Relaxed structures: Zn5C2Te

One point defect at a time was put into strained Zn5C2Te: C vacancy; Te-on-C antisite; Zn vacancy (site 2 of 2). The perfect cell has 24 atoms. Its lattice was held, and the atoms relaxed.

Zn5C2Te (P31m), under -2% of biaxial strain in the (0001) plane (on the ordered crystal's own axes), relaxed in PBE (VASP):
{"group": "P31m", "cell": {"a": 6.257, "c": 3.893}, "sites": [["C", "2b", "1/3", "2/3", 0.4999], ["Te", "1a", 0, 0, 0.9996], ["Zn", "2b", "1/3", "2/3", 0.9999], ["Zn", "3c", 0, 0.3481, 0.5003]]}

Zn5C2Te (P31m), under -2% of biaxial strain in the (0001) plane (on the ordered crystal's own axes), relaxed in LDA (GPAW):
{"group": "P31m", "cell": {"a": 6.257, "c": 3.75}, "sites": [["C", "2b", "1/3", "2/3", 0.5], ["Te", "1a", 0, 0, 0.9995], ["Zn", "2b", "1/3", "2/3", 0.0001], ["Zn", "3c", 0, 0.353, 0.5001]]}

Zn5C2Te (P31m), under -2% of biaxial strain in the (0001) plane (on the ordered crystal's own axes), relaxed in WC (SIESTA):
{"group": "P31m", "cell": {"a": 6.257, "c": 3.822}, "sites": [["C", "2b", "1/3", "2/3", 0.4999], ["Te", "1a", 0, 0, 0.0003], ["Zn", "2b", "1/3", "2/3", 0.9999], ["Zn", "3c", 0, 0.3533, 0.5]]}

A neutral C vacancy in Zn5C2Te (P31m), under -2% of biaxial strain in the (0001) plane (on the ordered crystal's own axes), 24-atom cell, relaxed in PBE (VASP):
{"group": "R3", "cell": {"a": 10.838, "c": 11.678}, "sites": [["C", "3a", 0, 0, 0.5032], ["C", "3a", 0, 0, 0.8277], ["C", "9b", 0.0164, 0.3454, 0.8336], ["Te", "9b", 0.0034, 0.6754, 0.0036], ["Zn", "3a", 0, 0, 0.3347], ["Zn", "3a", 0, 0, 0.6659], ["Zn", "3a", 0, 0, 0.9952], ["Zn", "9b", 0.0107, 0.337, 0.0004], ["Zn", "9b", 0.0832, 0.1845, 0.1637], ["Zn", "9b", 0.0854, 0.2148, 0.5048], ["Zn", "9b", 0.1036, 0.2166, 0.8296]]}

A neutral C vacancy in Zn5C2Te (P31m), under -2% of biaxial strain in the (0001) plane (on the ordered crystal's own axes), 24-atom cell, relaxed in WC (SIESTA):
{"group": "R3", "cell": {"a": 10.838, "c": 11.467}, "sites": [["C", "3a", 0, 0, 0.5024], ["C", "3a", 0, 0, 0.8277], ["C", "9b", 0.0225, 0.3495, 0.834], ["Te", "9b", 0.0042, 0.6786, 0.0063], ["Zn", "3a", 0, 0, 0.3339], ["Zn", "3a", 0, 0, 0.6658], ["Zn", "3a", 0, 0, 0.9949], ["Zn", "9b", 0.0016, 0.3437, 0.6671], ["Zn", "9b", 0.0703, 0.2094, 0.5029], ["Zn", "9b", 0.075, 0.1748, 0.163], ["Zn", "9b", 0.1028, 0.2156, 0.8296]]}

A neutral Te-on-C antisite in Zn5C2Te (P31m), under -2% of biaxial strain in the (0001) plane (on the ordered crystal's own axes), 24-atom cell, relaxed in PBE (VASP):
24
Lattice="-3.1285 5.4188 -3.8925 6.257 0 -3.8925 -3.1285 -5.4188 -3.8925" pbc="T T T"
Zn -0.063 -3.489 -7.861
Te 2.99 -5.235 -7.689
Zn -3.143 -1.411 -7.73
Te -0.072 0.149 -7.725
Zn 2.272 1.866 -7.655
Zn 0.201 3.331 -7.723
Te -2.719 1.764 -6.026
C -0.102 -3.592 -5.947
Zn -1.122 -1.857 -5.869
C 3.21 1.864 -5.885
C -3.145 -1.86 -5.813
C 3.047 -1.807 -5.802
Zn 2.474 0.029 -5.761
Zn 2.245 3.682 -5.829
Zn 1.819 -3.382 -5.665
C 0.234 3.72 -5.75
Zn -4.43 -0.341 -5.592
Zn -0.094 1.791 -5.433
Zn -1.017 -3.971 -4.232
Zn -3.059 -1.999 -3.846
Te 0.038 -0.17 -3.787
Zn 2.365 -0.074 -2.36
Zn -1.091 1.89 -2.236
Zn -1.181 -1.619 -1.719

A neutral Zn vacancy (site 2 of 2) in Zn5C2Te (P31m), under -2% of biaxial strain in the (0001) plane (on the ordered crystal's own axes), 24-atom cell, relaxed in PBE (VASP):
{"group": "R3", "cell": {"a": 10.838, "c": 11.678}, "sites": [["C", "3a", 0, 0, 0.1629], ["C", "3a", 0, 0, 0.5037], ["C", "3a", 0, 0, 0.8335], ["C", "9b", 0.0016, 0.6632, 0.4995], ["Te", "9b", 0.0015, 0.3287, 0.3345], ["Zn", "3a", 0, 0, 0.6679], ["Zn", "3a", 0, 0, 0.9989], ["Zn", "9b", 0.022, 0.6815, 0.6659], ["Zn", "9b", 0.0772, 0.875, 0.4808], ["Zn", "9b", 0.0842, 0.8798, 0.1849], ["Zn", "9b", 0.108, 0.8908, 0.8342]]}

A neutral Zn vacancy (site 2 of 2) in Zn5C2Te (P31m), under -2% of biaxial strain in the (0001) plane (on the ordered crystal's own axes), 24-atom cell, relaxed in LDA (GPAW):
{"group": "R3", "cell": {"a": 10.838, "c": 11.25}, "sites": [["C", "3a", 0, 0, 0.167], ["C", "3a", 0, 0, 0.4989], ["C", "3a", 0, 0, 0.8333], ["C", "9b", 0.0014, 0.6621, 0.4997], ["Te", "9b", 0.0022, 0.3288, 0.3339], ["Zn", "3a", 0, 0, 0.0006], ["Zn", "3a", 0, 0, 0.6658], ["Zn", "9b", 0.0244, 0.6837, 0.666], ["Zn", "9b", 0.0665, 0.8686, 0.4791], ["Zn", "9b", 0.076, 0.8756, 0.1875], ["Zn", "9b", 0.1036, 0.8893, 0.8343]]}

A neutral Zn vacancy (site 2 of 2) in Zn5C2Te (P31m), under -2% of biaxial strain in the (0001) plane (on the ordered crystal's own axes), 24-atom cell, relaxed in WC (SIESTA):
{"group": "R3", "cell": {"a": 10.838, "c": 11.467}, "sites": [["C", "3a", 0, 0, 0.1685], ["C", "3a", 0, 0, 0.4996], ["C", "3a", 0, 0, 0.8345], ["C", "9b", 0.0024, 0.6617, 0.4991], ["Te", "9b", 0.0012, 0.3304, 0.3344], ["Zn", "3a", 0, 0, 0.0026], ["Zn", "3a", 0, 0, 0.6662], ["Zn", "9b", 0.0319, 0.693, 0.6652], ["Zn", "9b", 0.0645, 0.8668, 0.4757], ["Zn", "9b", 0.0761, 0.8745, 0.1876], ["Zn", "9b", 0.1059, 0.8914, 0.8365]]}
